Relaxed crystal structures

BeAl2SiP4 (Pc), relaxed in HSE06:
{"group": "Pn", "cell": {"a": 7.471, "b": 6.448, "c": 6.144, "beta": 90.08}, "sites": [["Al", "2a", 0.25, 0.3335, 0], ["Be", "2a", 0.7525, 0.3287, 0.0009], ["Al", "2a", 0.5021, 0.839, -0.0003], ["Si", "2a", 0.0008, 0.8297, 0.0002], ["P", "2a", 0.2594, 0.35, 0.3866], ["P", "2a", 0.7429, 0.326, 0.3573], ["P", "2a", 0.487, 0.8394, 0.3862], ["P", "2a", 0.0155, 0.8178, 0.3681]]}

Be5Si3P6Te2 (I-43m), relaxed in HSE06:
{"group": "I-43m", "cell": {"a": 10.44}, "sites": [["Si", "12d", 0.25, 0.5, 0], ["Be", "12e", 0.2698, 0, 0], ["Be", "8c", 0.242, 0.242, 0.242], ["P", "24g", 0.1256, 0.1256, 0.3724], ["Te", "8c", 0.3718, 0.3718, 0.3718]]}

BeSiP2 (R32), relaxed in HSE06:
{"group": "R32", "cell": {"a": 8.892, "c": 10.86}, "sites": [["Be", "9d", 0.7469, 0, 0], ["Si", "9e", 0.2471, 0, 0.5], ["P", "9d", 0.2419, 0, 0], ["P", "9e", 0.7411, 0, 0.5]]}

AlP (Pm-3n), relaxed in HSE06:
{"group": "Pm-3n", "cell": {"a": 6.729}, "sites": [["Al", "6c", 0.25, 0, 0.5], ["P", "6d", 0.25, 0.5, 0]]}

MgBeSi2P4 (Pc), relaxed in HSE06:
{"group": "Pn", "cell": {"a": 7.558, "b": 6.437, "c": 6.145, "beta": 90.03}, "sites": [["Si", "2a", 0.25, 0.3331, 0], ["Be", "2a", 0.7461, 0.3387, 0.0005], ["Si", "2a", 0.4976, 0.8179, -0.0008], ["Mg", "2a", -0.0008, 0.8376, -0.0021], ["P", "2a", 0.2325, 0.3501, 0.3681], ["P", "2a", 0.7649, 0.3471, 0.3566], ["P", "2a", 0.4932, 0.7934, 0.3669], ["P", "2a", 0.0017, 0.8417, 0.4066]]}

MgBeSi2P4 (Pc), relaxed in HSEsol:
{"group": "Pn", "cell": {"a": 7.52, "b": 6.408, "c": 6.117, "beta": 90.05}, "sites": [["Si", "2a", 0.25, 0.3331, 0], ["Be", "2a", 0.7456, 0.338, 0.0004], ["Si", "2a", 0.4977, 0.8181, -0.0007], ["Mg", "2a", -0.0008, 0.8378, -0.0021], ["P", "2a", 0.2325, 0.3506, 0.3681], ["P", "2a", 0.765, 0.347, 0.3562], ["P", "2a", 0.4928, 0.7931, 0.3669], ["P", "2a", 0.0018, 0.8416, 0.4068]]}

MgBeSi2P4 (P21), relaxed in HSE06:
{"group": "P112_1", "cell": {"a": 6.453, "b": 7.582, "c": 6.104, "gamma": 89.8}, "sites": [["Mg", "2a", 0.0945, 0.6288, 0], ["Be", "2a", 0.587, 0.8833, 0.009], ["Si", "2a", 0.0809, 0.1168, 0.0088], ["Si", "2a", 0.571, 0.3646, 0.0068], ["P", "2a", 0.1014, 0.1081, 0.3783], ["P", "2a", 0.5358, 0.3705, 0.3752], ["P", "2a", 0.0962, 0.6447, 0.4094], ["P", "2a", 0.5898, 0.8826, 0.3729]]}

BeZnSi2P4 (Pc), relaxed in HSE06:
{"group": "Pn", "cell": {"a": 7.394, "b": 6.347, "c": 6.077, "beta": 89.98}, "sites": [["Si", "2a", 0.25, 0.3332, 0], ["Be", "2a", 0.7473, 0.3375, 0.0006], ["Si", "2a", 0.4982, 0.824, -0.0004], ["Zn", "2a", -0.001, 0.8372, 0.0026], ["P", "2a", 0.242, 0.3446, 0.3731], ["P", "2a", 0.7558, 0.3393, 0.3603], ["P", "2a", 0.4923, 0.8109, 0.3724], ["P", "2a", 0.0046, 0.8361, 0.3921]]}

CaBeSi2P4 (Pc), relaxed in HSE06:
{"group": "Pn", "cell": {"a": 8.671, "b": 6.471, "c": 6.017, "beta": 90.25}, "sites": [["Si", "2a", 0.25, 0.3078, 0], ["Be", "2a", 0.813, 0.4092, 0.0181], ["Si", "2a", 0.4916, 0.7936, -0.0003], ["Ca", "2a", 0.0088, 0.8281, -0.0631], ["P", "2a", 0.2128, 0.3324, 0.3673], ["P", "2a", 0.7906, 0.3761, 0.3619], ["P", "2a", 0.5049, 0.7377, 0.3675], ["P", "2a", -0.0299, 0.866, 0.421]]}

CaCdSi2P4 (Pc), relaxed in HSE06:
{"group": "Pn", "cell": {"a": 8.743, "b": 6.48, "c": 6.332, "beta": 90.25}, "sites": [["Si", "2a", 0.25, 0.3166, 0], ["Cd", "2a", 0.7395, 0.3421, 0.0012], ["Si", "2a", 0.4984, 0.81, 0.0022], ["Ca", "2a", 0.0041, 0.8271, -0.0339], ["P", "2a", 0.2133, 0.2926, 0.3509], ["P", "2a", 0.7873, 0.3542, 0.4031], ["P", "2a", 0.5208, 0.7494, 0.3504], ["P", "2a", -0.028, 0.8521, 0.4203]]}

MgBeAlSi2P5 (P1), relaxed in HSE06:
{"group": "P1", "cell": {"a": 7.592, "b": 16.351, "c": 6.182, "alpha": 89.98, "beta": 90.03, "gamma": 83.44}, "sites": [["Si", "1a", 0.217, 0.133, 0], ["Be", "1a", 0.7066, 0.1333, 0.0009], ["Be", "1a", 0.1812, 0.2603, 0.4995], ["Si", "1a", 0.672, 0.2652, 0.4992], ["P", "1a", 0.2088, 0.1356, 0.3677], ["P", "1a", 0.7149, 0.1382, 0.3578], ["P", "1a", 0.6637, 0.2575, 0.8667], ["P", "1a", 0.1902, 0.2599, 0.8567], ["Si", "1a", 0.411, 0.3227, -0.0003], ["Mg", "1a", 0.9082, 0.3334, -0.0021], ["Si", "1a", 0.8781, 0.4662, 0.4956], ["Mg", "1a", 0.3796, 0.4639, 0.4977], ["P", "1a", 0.4063, 0.3185, 0.3673], ["P", "1a", 0.913, 0.3304, 0.4054], ["P", "1a", 0.8722, 0.4784, 0.8617], ["P", "1a", 0.3843, 0.4576, 0.9047], ["Si", "1a", 0.1167, 0.5273, -0.0035], ["Be", "1a", 0.6116, 0.5289, -0.0028], ["Be", "1a", 0.0788, 0.6574, 0.4972], ["Si", "1a", 0.5852, 0.6595, 0.4969], ["P", "1a", 0.0934, 0.5342, 0.3633], ["P", "1a", 0.631, 0.5327, 0.353], ["P", "1a", 0.5686, 0.6518, 0.8638], ["P", "1a", 0.1018, 0.6542, 0.853], ["Si", "1a", 0.3193, 0.7188, -0.0046], ["Mg", "1a", 0.8173, 0.7249, -0.0022], ["Si", "1a", 0.7735, 0.8649, 0.5021], ["Mg", "1a", 0.281, 0.8526, 0.4938], ["P", "1a", 0.3158, 0.7074, 0.3611], ["P", "1a", 0.8171, 0.7301, 0.4043], ["P", "1a", 0.7784, 0.8696, 0.8623], ["P", "1a", 0.2796, 0.8527, 0.8976], ["Al", "1a", 0.0127, 0.933, 0.0001], ["Al", "1a", 0.5106, 0.9292, 0.002], ["Al", "1a", 0.9752, 0.0668, 0.5011], ["Al", "1a", 0.4819, 0.0706, 0.5023], ["P", "1a", -0.0037, 0.9294, 0.3795], ["P", "1a", 0.5228, 0.9328, 0.381], ["P", "1a", 0.9766, 0.0733, 0.8858], ["P", "1a", 0.4796, 0.0678, 0.8874]]}
